Relaxed structures from a DFT study of the As vacancy at the As core of the 30° Shockley partial in GaAs (F-43m)

They can include metastable forms and reference structures, such as a clean host or a free molecule. Learned potentials proposed many of the starting structures, and made any amorphous part.

The defect in the dipole's cell (As287Ga288, charge -3), relaxed in r2SCAN:
575
Lattice="21.4436 -19.6645 0.9696 20.3312 19.6645 -0.8532 0 0 16.0337" pbc="T T T"
As 12.491 9.382 -0.364
Ga 28.73 10.298 -0.293
As 17.186 6.122 -0.189
As 24.157 6.135 -0.154
Ga 19.505 6.936 -0.156
Ga 26.461 6.969 -0.207
As 19.484 9.389 -0.165
As 26.437 9.421 -0.211
Ga 14.82 10.202 -0.237
Ga 21.801 10.209 -0.158
As 14.849 12.667 -0.207
Ga 24.218 3.681 -0.101
As 21.803 12.659 -0.118
Ga 17.181 13.483 -0.132
Ga 24.115 13.488 -0.15
As 24.144 15.928 -0.061
Ga 15.108 0.395 0.039
As 17.247 15.94 -0.044
Ga 19.584 16.771 -0.015
As 12.853 -0.426 0.101
Ga 26.861 -2.86 0.233
Ga 12.927 -2.855 0.289
Ga 10.652 -6.014 0.38
As 10.601 -3.551 0.35
As 31.641 -3.59 0.393
Ga 31.621 -6.077 0.493
As 8.383 -6.934 0.583
Ga 6.123 -2.909 0.701
Ga 33.996 -2.807 0.861
As 6.179 -0.456 0.985
Ga 3.956 0.401 0.965
As 41.221 -0.429 1.105
Ga 38.936 0.408 1.162
As 4.247 2.852 1.21
As 34.158 -0.361 1.279
Ga 6.651 3.566 1.254
As 6.659 6.062 1.366
Ga 34.486 3.766 1.502
As 34.521 6.211 1.527
Ga 8.992 6.881 1.541
Ga 11.325 10.233 1.612
As 11.421 2.784 1.69
As 32.188 3.008 1.671
As 13.685 6.114 1.717
Ga 29.909 7.033 1.666
As 29.887 9.473 1.684
Ga 13.72 3.648 1.792
Ga 27.68 3.696 1.846
As 27.625 6.153 1.787
Ga 16.006 6.934 1.801
As 15.996 9.394 1.782
As 22.962 9.393 1.842
Ga 18.32 10.209 1.837
Ga 25.273 10.223 1.804
As 25.268 12.667 1.839
As 9.435 -0.526 1.858
As 18.424 2.851 1.899
As 25.385 2.861 1.906
Ga 20.734 3.667 1.913
As 20.677 6.121 1.857
Ga 22.989 6.942 1.85
As 18.335 12.666 1.876
Ga 20.657 13.487 1.895
As 23.224 -0.422 2.041
As 30.044 -0.406 1.951
Ga 25.521 0.406 2.004
As 20.706 15.941 1.985
Ga 23.03 16.774 1.962
As 16.258 -0.417 2.082
Ga 11.638 0.344 2.09
Ga 18.552 0.399 2.055
As 18.732 -16.79 2.209
Ga 21.051 -15.969 2.178
As 21.044 -3.689 2.18
Ga 16.385 -2.865 2.201
Ga 23.355 -2.875 2.186
As 21.112 -13.51 2.252
Ga 16.498 -12.658 2.307
Ga 23.439 -12.701 2.263
As 16.499 -10.21 2.324
As 23.455 -10.241 2.289
Ga 18.811 -9.403 2.285
Ga 25.785 -9.437 2.333
As 18.788 -6.952 2.262
As 25.772 -6.974 2.304
Ga 14.133 -6.127 2.332
Ga 21.1 -6.142 2.252
As 14.095 -3.689 2.281
As 28.053 -3.686 2.281
Ga 30.371 -2.822 2.318
Ga 11.849 -9.331 2.424
As 11.803 -6.87 2.405
Ga 28.095 -6.146 2.375
Ga 32.168 0.666 2.373
As 30.452 -10.292 2.479
As 32.789 -6.947 2.533
Ga 9.533 -2.848 2.454
Ga 7.243 -6.16 2.623
As 7.254 -3.737 2.687
Ga 35.129 -6.156 2.755
As 35.185 -3.694 2.843
Ga 37.543 -2.89 2.939
Ga 7.512 0.376 2.949
As 2.83 -0.426 2.98
Ga 0.554 0.409 3.043
As 37.784 -0.434 3.149
Ga 35.504 0.375 3.244
As 7.78 2.819 3.329
As 35.612 2.868 3.457
Ga 33.369 7.037 3.542
Ga 10.158 3.56 3.607
As 10.163 6.055 3.596
As 12.491 9.395 3.648
Ga 31.083 3.866 3.685
As 31.047 6.282 3.673
Ga 12.486 6.915 3.694
Ga 28.738 10.247 3.719
As 14.927 2.839 3.837
As 28.842 2.871 3.837
As 17.187 6.118 3.821
Ga 26.464 6.961 3.798
As 19.487 9.391 3.843
As 26.433 9.409 3.798
Ga 14.821 10.213 3.774
As 14.841 12.679 3.805
As 21.917 2.851 3.927
Ga 17.243 3.66 3.888
Ga 24.217 3.674 3.904
As 24.159 6.128 3.852
Ga 19.506 6.935 3.855
Ga 21.805 10.212 3.851
As 21.813 12.666 3.888
Ga 17.174 13.487 3.883
Ga 24.131 13.491 3.859
As 24.169 15.944 3.943
As 19.766 -0.422 4.047
Ga 22.058 0.398 4.034
Ga 28.915 0.388 3.975
As 17.227 15.944 3.978
Ga 19.559 16.772 4.001
As 26.633 -0.423 4.051
Ga 15.056 0.388 4.076
As 22.192 -16.791 4.177
Ga 17.579 -15.961 4.229
Ga 24.535 -15.975 4.182
As 17.576 -3.691 4.198
As 24.536 -3.701 4.213
Ga 19.875 -2.874 4.175
Ga 26.85 -2.87 4.248
As 12.748 -0.439 4.172
As 17.64 -13.502 4.294
As 24.594 -13.515 4.271
Ga 19.955 -12.689 4.263
Ga 26.94 -12.731 4.324
As 26.959 -10.256 4.349
As 19.968 -10.231 4.286
Ga 15.343 -9.397 4.338
Ga 22.287 -9.421 4.288
As 15.317 -6.956 4.316
As 22.269 -6.965 4.265
Ga 24.591 -6.157 4.292
Ga 17.622 -6.14 4.265
Ga 12.929 -2.882 4.289
As 13.027 -10.186 4.398
As 29.299 -6.949 4.406
As 31.656 -3.587 4.397
Ga 29.29 -9.43 4.455
Ga 10.673 -6.108 4.471
Ga 31.627 -6.075 4.498
As 10.625 -3.653 4.496
As 8.388 -6.981 4.606
Ga 6.163 -2.909 4.73
Ga 34.036 -2.843 4.853
As 6.332 -0.446 4.927
Ga 32.253 0.663 4.857
Ga 4.044 0.406 4.979
As 41.145 -0.426 5.138
Ga 38.863 0.414 5.207
As 4.242 2.868 5.222
As 34.373 -0.425 5.273
Ga 6.598 3.677 5.298
As 6.645 6.136 5.391
Ga 34.505 3.778 5.478
As 34.524 6.223 5.531
As 32.225 2.99 5.635
Ga 8.992 6.913 5.561
Ga 11.326 10.246 5.624
As 11.382 2.772 5.712
As 13.674 6.1 5.73
Ga 29.903 7.022 5.708
As 29.891 9.453 5.713
Ga 13.717 3.629 5.806
Ga 27.67 3.692 5.825
As 27.617 6.147 5.797
Ga 16.002 6.925 5.809
As 15.993 9.388 5.788
Ga 18.32 10.204 5.844
Ga 25.271 10.208 5.815
As 30.243 -0.347 5.946
As 18.442 2.851 5.908
As 25.377 2.857 5.915
Ga 20.748 3.668 5.922
As 20.682 6.121 5.865
Ga 22.993 6.939 5.856
As 22.961 9.39 5.851
As 18.337 12.661 5.88
As 25.26 12.653 5.853
Ga 20.66 13.484 5.901
As 16.32 -0.429 6.045
Ga 18.602 0.4 6.032
Ga 25.488 0.402 6.04
As 20.709 15.94 5.983
Ga 23.031 16.775 5.966
As 23.204 -0.429 6.063
As 18.715 -16.785 6.222
Ga 21.039 -15.963 6.19
As 21.046 -3.695 6.193
Ga 16.414 -2.88 6.197
Ga 23.355 -2.882 6.198
Ga 11.628 0.359 6.235
As 21.106 -13.505 6.263
Ga 16.504 -12.66 6.313
Ga 23.434 -12.692 6.275
As 16.501 -10.214 6.335
As 23.455 -10.233 6.298
Ga 18.812 -9.407 6.295
Ga 25.787 -9.43 6.343
As 18.788 -6.957 6.273
As 25.78 -6.965 6.312
Ga 14.163 -6.159 6.331
Ga 21.1 -6.148 6.262
As 14.127 -3.714 6.263
As 28.076 -3.666 6.286
Ga 30.399 -2.784 6.316
Ga 11.878 -9.424 6.432
As 11.865 -6.994 6.418
Ga 28.107 -6.133 6.382
As 30.451 -10.27 6.492
As 32.786 -6.938 6.546
Ga 7.237 -6.202 6.639
Ga 9.53 -3.002 6.617
As 7.226 -3.77 6.726
Ga 35.124 -6.149 6.776
As 35.168 -3.687 6.879
Ga 37.519 -2.876 6.961
As 2.837 -0.423 6.952
Ga 0.562 0.413 7.016
Ga 7.332 0.416 7.002
As 37.695 -0.413 7.206
As 9.515 -0.613 7.254
Ga 35.404 0.457 7.333
As 7.758 2.84 7.32
As 35.593 2.919 7.477
Ga 10.158 3.575 7.645
As 10.156 6.064 7.607
Ga 33.369 7.018 7.567
Ga 31.083 3.746 7.675
As 31.067 6.197 7.679
Ga 12.486 6.917 7.707
As 12.491 9.396 7.655
Ga 28.727 10.243 7.731
As 14.95 2.84 7.843
As 28.813 2.892 7.838
As 17.194 6.126 7.829
Ga 26.458 6.949 7.811
As 26.429 9.397 7.809
Ga 14.823 10.208 7.782
As 14.848 12.672 7.81
Ga 28.999 0.445 7.911
As 21.919 2.849 7.94
Ga 17.258 3.671 7.892
Ga 24.219 3.674 7.915
As 24.154 6.126 7.863
Ga 19.512 6.938 7.863
As 19.487 9.392 7.852
Ga 21.804 10.21 7.861
As 21.805 12.662 7.898
Ga 17.18 13.485 7.886
Ga 24.12 13.481 7.874
As 26.702 -0.412 8.03
Ga 15.216 0.397 8.048
As 17.242 15.942 7.973
As 24.141 15.93 7.952
Ga 19.576 16.773 8.007
As 12.972 -0.469 8.12
As 19.754 -0.423 8.062
Ga 22.043 0.396 8.051
As 22.187 -16.788 8.183
Ga 17.58 -15.954 8.249
Ga 24.525 -15.969 8.2
As 17.575 -3.695 8.212
As 24.545 -3.696 8.223
Ga 19.873 -2.875 8.184
As 17.637 -13.496 8.309
As 24.59 -13.51 8.282
Ga 19.955 -12.686 8.278
As 19.97 -10.229 8.299
Ga 22.29 -9.419 8.302
As 15.318 -6.965 8.336
As 22.274 -6.962 8.276
Ga 24.597 -6.156 8.303
Ga 17.622 -6.145 8.279
Ga 12.995 -2.93 8.284
Ga 26.861 -2.863 8.251
Ga 26.928 -12.707 8.359
As 13.023 -10.2 8.446
As 26.954 -10.241 8.37
Ga 15.339 -9.408 8.351
As 29.294 -6.946 8.42
As 31.639 -3.586 8.411
Ga 29.288 -9.425 8.473
Ga 10.739 -6.288 8.474
Ga 31.621 -6.072 8.512
As 10.759 -3.887 8.481
As 8.397 -6.997 8.617
Ga 6.118 -2.914 8.763
Ga 33.995 -2.803 8.879
As 6.144 -0.445 8.927
Ga 3.906 0.421 9.011
As 41.202 -0.428 9.134
Ga 38.922 0.412 9.186
As 4.226 2.869 9.236
As 34.157 -0.358 9.297
Ga 6.599 3.653 9.328
As 6.644 6.118 9.407
Ga 34.486 3.766 9.524
As 34.521 6.21 9.556
Ga 8.992 6.898 9.587
Ga 11.325 10.239 9.635
As 11.429 2.786 9.706
As 32.187 3.007 9.692
As 13.687 6.115 9.736
Ga 29.908 7.024 9.692
As 29.889 9.461 9.718
As 9.593 -0.637 9.786
Ga 13.739 3.651 9.81
As 27.623 6.148 9.808
Ga 16.009 6.935 9.818
As 15.996 9.395 9.799
Ga 25.274 10.219 9.824
As 18.438 2.853 9.921
As 25.384 2.859 9.925
Ga 20.744 3.67 9.931
Ga 27.679 3.692 9.866
As 20.681 6.124 9.876
Ga 22.992 6.943 9.869
As 22.964 9.394 9.861
Ga 18.32 10.209 9.855
As 18.334 12.666 9.892
As 25.27 12.663 9.858
Ga 20.657 13.486 9.914
As 30.042 -0.405 9.971
Ga 25.521 0.405 10.024
As 20.707 15.939 9.998
Ga 23.034 16.767 9.992
As 16.328 -0.427 10.085
As 23.224 -0.423 10.063
Ga 11.793 0.362 10.073
Ga 18.603 0.401 10.059
As 18.727 -16.787 10.23
Ga 21.047 -15.964 10.206
As 21.047 -3.69 10.204
Ga 16.415 -2.878 10.213
Ga 23.357 -2.877 10.205
As 21.109 -13.507 10.275
Ga 16.498 -12.659 10.33
Ga 23.436 -12.699 10.294
As 23.454 -10.239 10.313
Ga 18.811 -9.405 10.307
As 18.79 -6.954 10.287
As 25.771 -6.975 10.331
Ga 14.154 -6.157 10.347
Ga 21.102 -6.143 10.272
As 14.133 -3.718 10.295
As 28.052 -3.685 10.301
Ga 30.37 -2.821 10.337
As 16.5 -10.211 10.351
Ga 25.784 -9.439 10.369
Ga 28.094 -6.145 10.398
Ga 32.166 0.666 10.394
As 30.45 -10.28 10.505
Ga 11.87 -9.393 10.485
As 11.848 -6.955 10.521
Ga 9.61 -3.02 10.454
As 32.789 -6.943 10.552
Ga 7.248 -6.175 10.643
As 7.274 -3.748 10.707
Ga 35.129 -6.154 10.774
Ga 7.493 0.353 10.834
As 35.184 -3.693 10.861
Ga 37.541 -2.891 10.958
As 2.828 -0.435 11.017
Ga 0.552 0.409 11.064
As 37.778 -0.435 11.172
Ga 35.5 0.374 11.266
As 7.812 2.779 11.305
As 35.612 2.866 11.478
As 10.166 6.026 11.616
Ga 33.373 7.03 11.581
Ga 10.195 3.519 11.678
Ga 31.083 3.866 11.707
As 31.049 6.282 11.699
Ga 12.483 6.902 11.72
As 12.49 9.386 11.665
Ga 28.74 10.287 11.742
As 17.189 6.122 11.838
Ga 26.467 6.974 11.818
As 26.44 9.424 11.818
Ga 14.818 10.208 11.793
As 14.84 12.675 11.822
As 14.933 2.841 11.853
As 21.919 2.855 11.947
As 28.842 2.872 11.858
Ga 17.244 3.668 11.905
Ga 24.219 3.679 11.923
As 24.164 6.134 11.871
Ga 19.507 6.938 11.873
As 19.488 9.392 11.86
Ga 21.805 10.214 11.87
As 21.814 12.666 11.904
Ga 17.173 13.484 11.9
Ga 24.13 13.496 11.882
Ga 15.117 0.395 12.049
Ga 28.913 0.389 11.995
As 17.229 15.941 11.994
As 24.195 15.94 11.953
Ga 19.563 16.768 12.019
As 12.854 -0.443 12.126
As 19.765 -0.417 12.078
As 26.63 -0.421 12.072
Ga 22.057 0.401 12.057
As 22.194 -16.792 12.201
Ga 24.54 -15.981 12.23
As 17.574 -3.685 12.229
As 24.533 -3.698 12.236
Ga 12.898 -2.89 12.249
Ga 19.873 -2.869 12.196
Ga 17.578 -15.96 12.252
As 17.639 -13.501 12.317
As 24.595 -13.521 12.301
Ga 19.954 -12.687 12.287
As 19.967 -10.229 12.31
Ga 22.286 -9.419 12.312
As 22.268 -6.963 12.288
Ga 24.589 -6.155 12.315
Ga 17.622 -6.134 12.289
Ga 26.849 -2.868 12.269
Ga 26.945 -12.75 12.396
As 26.961 -10.269 12.388
Ga 15.344 -9.388 12.366
As 29.298 -6.95 12.427
As 15.318 -6.945 12.354
As 31.656 -3.588 12.416
As 13.037 -10.198 12.462
Ga 29.289 -9.432 12.485
Ga 31.626 -6.076 12.518
Ga 10.654 -5.985 12.501
As 8.39 -6.937 12.643
As 10.579 -3.512 12.612
Ga 6.201 -2.907 12.794
Ga 34.035 -2.845 12.872
As 6.439 -0.464 12.91
Ga 32.252 0.661 12.878
Ga 4.136 0.377 12.974
As 41.15 -0.431 13.158
Ga 38.867 0.412 13.226
As 4.278 2.838 13.243
As 34.371 -0.428 13.294
Ga 6.677 3.518 13.381
As 6.676 6.029 13.427
Ga 34.507 3.772 13.502
As 34.53 6.215 13.56
Ga 8.997 6.881 13.587
Ga 11.323 10.235 13.641
As 11.346 2.571 13.723
As 32.225 2.988 13.655
As 13.657 6.05 13.742
Ga 29.903 7.044 13.726
As 29.888 9.48 13.732
Ga 13.643 3.551 13.815
Ga 27.671 3.701 13.843
As 27.62 6.158 13.815
Ga 15.981 6.903 13.825
As 15.985 9.372 13.804
Ga 25.279 10.241 13.832
As 18.435 2.854 13.927
As 25.378 2.862 13.934
Ga 20.742 3.671 13.94
As 20.684 6.125 13.883
Ga 22.995 6.949 13.874
As 22.969 9.401 13.868
Ga 18.312 10.196 13.861
As 18.335 12.655 13.897
As 25.279 12.688 13.869
Ga 20.659 13.481 13.917
As 30.242 -0.348 13.964
As 20.718 15.936 13.997
Ga 23.048 16.762 13.976
As 16.286 -0.414 14.079
As 23.196 -0.423 14.089
Ga 11.388 -0.037 14.1
Ga 18.573 0.401 14.059
Ga 25.483 0.407 14.061
As 18.718 -16.788 14.241
Ga 21.042 -15.967 14.214
As 21.04 -3.688 14.217
Ga 16.375 -2.866 14.213
Ga 23.349 -2.876 14.218
As 21.107 -13.508 14.283
Ga 16.504 -12.654 14.335
Ga 23.434 -12.695 14.3
As 23.456 -10.235 14.318
Ga 18.811 -9.4 14.317
As 25.78 -6.966 14.333
As 18.785 -6.949 14.298
Ga 21.096 -6.141 14.283
As 14.081 -3.664 14.286
As 28.076 -3.666 14.304
Ga 30.399 -2.785 14.335
As 16.501 -10.206 14.36
Ga 25.787 -9.431 14.369
As 11.834 -6.908 14.445
Ga 14.14 -6.103 14.352
Ga 28.106 -6.132 14.402
As 30.451 -10.293 14.51
Ga 11.86 -9.354 14.461
As 32.785 -6.947 14.562
Ga 7.233 -6.052 14.656
Ga 9.556 -1.852 14.7
Ga 35.123 -6.154 14.793
As 7.407 -3.627 14.755
As 35.17 -3.692 14.896
As 2.881 -0.438 14.941
Ga 37.523 -2.88 14.977
Ga 0.601 0.405 15.018
Ga 7.742 -0.076 15.136
As 37.699 -0.418 15.223
Ga 35.408 0.451 15.351
As 7.863 2.566 15.366
As 35.597 2.912 15.495
Ga 10.161 3.506 15.628
As 10.169 6.015 15.613
Ga 33.365 7.035 15.58
Ga 31.083 3.751 15.69
As 31.068 6.204 15.691
Ga 12.482 6.898 15.713
Ga 29 0.449 15.927
As 14.925 2.839 15.855
As 28.814 2.896 15.854
Ga 17.233 3.667 15.905
As 26.702 -0.409 16.046
As 21.915 2.854 15.957
As 19.726 -0.416 16.092
Ga 22.023 0.399 16.074
As 22.204 -16.796 16.196
Ga 24.548 -15.986 16.212
As 17.55 -3.678 16.23
As 24.544 -3.692 16.239
Ga 19.854 -2.868 16.204
Ga 17.581 -15.956 16.265
As 17.639 -13.498 16.325
As 24.601 -13.523 16.293
Ga 19.955 -12.685 16.294
As 19.971 -10.228 16.315
Ga 22.289 -9.417 16.317
As 22.274 -6.96 16.292
Ga 24.595 -6.15 16.318
Ga 17.608 -6.129 16.298
Ga 26.949 -12.744 16.364
As 26.961 -10.266 16.38
Ga 15.332 -9.383 16.368
As 29.295 -6.953 16.434
As 15.3 -6.937 16.352
As 13.017 -10.177 16.451
Ga 29.289 -9.435 16.484
